Relaxed structures: P42/nmc HfO2(101) on I41/amd GdVO4(100)

2 cells of HfO2(101) on 1 of GdVO4(100), with [10-1] along [001]; the film is strained by +0.8% and +0.4% in the plane and −0.4% along its normal. The learned potential PET-MAD placed the film on the substrate, for up to three pairs of terminations. DFT then relaxed up to 6 Å on each side of the interface, with the rest of the substrate held and the rest of the film rigid, and the same atoms of each slab alone.

The interface (12 Gd, 28 Hf, 104 O and 12 V atoms), relaxed in r2SCAN+rVV10:
156
Lattice="6.3167 0 0 0 7.1589 0 0 0 53.76" pbc="T T F"
O 5.899 0 6.503
O 5.159 3.576 6.503
O 3.599 1.302 7.635
O 1.143 2.271 7.634
O 1.143 4.884 7.629
O 3.602 5.85 7.632
V 0.002 3.577 7.687
V 4.741 7.156 7.689
Gd 3.21 3.575 7.82
Gd 1.531 7.156 7.819
O 5.246 3.579 9.06
O 5.814 7.153 9.062
O 2.688 3.58 9.985
O 2.052 7.155 9.986
V 3.167 0 11.291
O 4.253 1.313 11.3
O 0.488 2.265 11.3
V 1.573 3.579 11.29
Gd 4.745 3.579 11.277
O 0.484 4.891 11.301
O 4.253 5.845 11.305
Gd 6.313 7.158 11.279
O 2.066 0 12.59
O 2.671 3.579 12.59
O 5.83 0 13.537
O 5.225 3.579 13.537
Gd 1.579 0 14.853
V 4.737 0 14.853
O 3.646 1.316 14.853
O 1.092 2.263 14.853
V 0 3.579 14.853
Gd 3.158 3.579 14.853
O 1.092 4.895 14.853
O 3.646 5.843 14.853
O 5.83 0 16.169
O 5.225 3.579 16.169
O 2.066 0 17.117
O 2.671 3.579 17.117
Gd 0 0 18.433
V 3.158 0 18.433
O 4.25 1.316 18.433
O 0.487 2.263 18.433
V 1.579 3.579 18.433
Gd 4.737 3.579 18.433
O 0.487 4.895 18.433
O 4.25 5.843 18.433
O 2.066 0 19.749
O 2.671 3.579 19.749
O 5.83 0 20.696
O 5.225 3.579 20.696
Gd 1.58 0 22.004
V 4.751 0 22.024
O 3.655 1.31 22.024
O 1.095 2.268 22.01
V 0.002 3.579 22.011
Gd 3.169 3.58 21.998
O 1.095 4.891 22.01
O 3.655 5.85 22.024
O 5.839 0 23.341
O 5.232 3.58 23.323
O 2.057 0.001 24.267
O 2.666 3.58 24.256
V 3.22 0.001 25.499
O 4.284 1.327 25.474
O 0.468 2.271 25.549
V 1.552 3.58 25.532
O 0.468 4.89 25.548
O 4.283 5.834 25.474
Gd 4.725 3.58 25.618
Gd 0.001 0.001 25.662
O 2.199 0.002 26.866
O 2.653 3.58 26.86
O 5.324 0.002 27.843
O 5.079 3.581 27.963
O 1.179 1.852 28.345
O 1.179 5.31 28.344
Hf 2.173 0.002 28.95
Hf 2.2 3.581 28.937
Hf 5.561 1.792 28.99
Hf 5.561 5.37 28.991
O 3.449 1.681 29.376
O 3.448 5.48 29.376
O 0.381 0.001 29.928
O 0.372 3.582 29.934
O 5.346 1.791 31.08
O 2.687 3.58 31.102
O 5.346 5.372 31.08
O 2.579 0.001 31.242
Hf 3.453 1.782 31.841
Hf 3.453 5.379 31.842
Hf 0.27 0 31.945
Hf 0.22 3.58 31.939
O 1.177 1.812 32.461
O 1.177 5.348 32.461
O 4.697 0.003 32.768
O 4.677 3.582 32.771
O 3.264 1.793 33.923
O 3.264 5.373 33.923
O 0.547 -0.001 34.224
O 0.547 3.579 34.224
Hf 4.545 0.004 34.814
Hf 1.401 1.79 34.789
Hf 4.545 3.583 34.814
Hf 1.401 5.37 34.789
O 5.393 1.794 35.386
O 5.393 5.373 35.386
O 2.681 3.576 35.68
O 2.681 7.156 35.68
O 1.219 1.793 36.842
O 1.219 5.373 36.842
O 4.819 -0.001 37.143
O 4.819 3.579 37.143
Hf 2.501 0.004 37.733
Hf 5.673 1.79 37.708
Hf 2.501 3.583 37.733
Hf 5.673 5.37 37.708
O 3.349 1.794 38.306
O 3.349 5.373 38.306
O 0.636 3.576 38.599
O 0.636 7.156 38.599
O 5.491 1.793 39.761
O 5.491 5.373 39.761
O 2.775 -0.001 40.062
O 2.775 3.579 40.062
Hf 3.628 1.79 40.627
Hf 3.628 5.37 40.627
Hf 0.456 0.004 40.653
Hf 0.456 3.583 40.653
O 1.304 1.794 41.225
O 1.304 5.373 41.225
O 4.909 3.576 41.519
O 4.909 7.156 41.519
O 3.462 1.787 42.687
O 3.462 5.367 42.687
O 0.723 0.003 42.968
O 0.723 3.583 42.968
Hf 1.59 1.793 43.524
Hf 1.59 5.372 43.524
Hf 4.705 0.002 43.596
Hf 4.705 3.582 43.596
O 5.585 1.793 44.172
O 5.585 5.372 44.172
O 2.833 3.576 44.442
O 2.833 7.156 44.442
O 1.405 1.785 45.56
O 1.405 5.364 45.56
O 4.991 0.005 45.829
O 4.991 3.584 45.829
Hf 5.876 1.799 46.385
Hf 5.876 5.379 46.385
Hf 2.61 3.578 46.504
Hf 2.61 7.157 46.504
O 3.539 1.791 47.112
O 3.539 5.37 47.112
O 0.726 3.57 47.322
O 0.726 7.15 47.322

The strained slab of P42/nmc HfO2(101) alone (28 Hf and 56 O atoms), relaxed in r2SCAN+rVV10:
84
Lattice="6.3167 0 0 0 7.1589 0 0 0 33.6" pbc="T T F"
O 1.143 1.878 7.216
O 1.149 5.445 7.222
O 4.641 0.001 7.439
O 4.644 3.582 7.436
Hf 5.588 1.803 8.042
Hf 5.587 5.38 8.043
Hf 2.323 3.523 8.155
Hf 2.333 7.1 8.159
O 3.203 1.766 8.719
O 3.208 5.343 8.72
O 0.468 0.047 8.969
O 0.463 3.623 8.974
O 5.362 1.821 10.1
O 5.364 5.405 10.1
O 2.598 3.559 10.37
O 2.601 7.137 10.368
Hf 3.487 1.766 10.942
Hf 3.489 5.344 10.943
Hf 0.291 3.57 11.012
Hf 0.288 7.149 11.009
O 1.155 1.783 11.569
O 1.155 5.364 11.569
O 4.729 0.019 11.847
O 4.729 3.6 11.846
O 3.283 1.794 13.017
O 3.283 5.374 13.017
O 0.566 0.001 13.318
O 0.566 3.58 13.318
Hf 4.565 0.005 13.909
Hf 1.42 1.792 13.883
Hf 4.565 3.584 13.909
Hf 1.42 5.371 13.883
O 5.413 1.795 14.481
O 5.413 5.375 14.481
O 2.7 3.578 14.775
O 2.7 7.157 14.775
O 1.239 1.794 15.936
O 1.239 5.374 15.936
O 4.838 0.001 16.237
O 4.838 3.58 16.237
Hf 2.52 0.005 16.828
Hf 5.692 1.792 16.803
Hf 2.52 3.584 16.828
Hf 5.692 5.371 16.803
O 3.368 1.795 17.4
O 3.368 5.375 17.4
O 0.656 3.578 17.694
O 0.656 7.157 17.694
O 5.511 1.794 18.856
O 5.511 5.374 18.856
O 2.794 0.001 19.156
O 2.794 3.58 19.156
Hf 0.476 0.005 19.747
Hf 3.648 1.792 19.722
Hf 0.476 3.584 19.747
Hf 3.648 5.371 19.722
O 1.324 1.795 20.319
O 1.324 5.375 20.319
O 4.928 3.578 20.613
O 4.928 7.157 20.613
O 3.481 1.788 21.781
O 3.481 5.368 21.781
O 0.743 0.004 22.063
O 0.743 3.584 22.063
Hf 1.609 1.794 22.618
Hf 1.609 5.373 22.618
Hf 4.724 0.003 22.691
Hf 4.724 3.583 22.691
O 5.605 1.794 23.266
O 5.605 5.373 23.266
O 2.852 3.577 23.536
O 2.852 7.157 23.536
O 1.425 1.786 24.655
O 1.425 5.365 24.655
O 5.01 0.006 24.923
O 5.01 3.585 24.923
Hf 5.895 1.8 25.48
Hf 5.895 5.38 25.48
Hf 2.629 -0.001 25.598
Hf 2.629 3.579 25.598
O 3.558 1.792 26.206
O 3.558 5.372 26.206
O 0.746 3.571 26.417
O 0.746 7.151 26.417
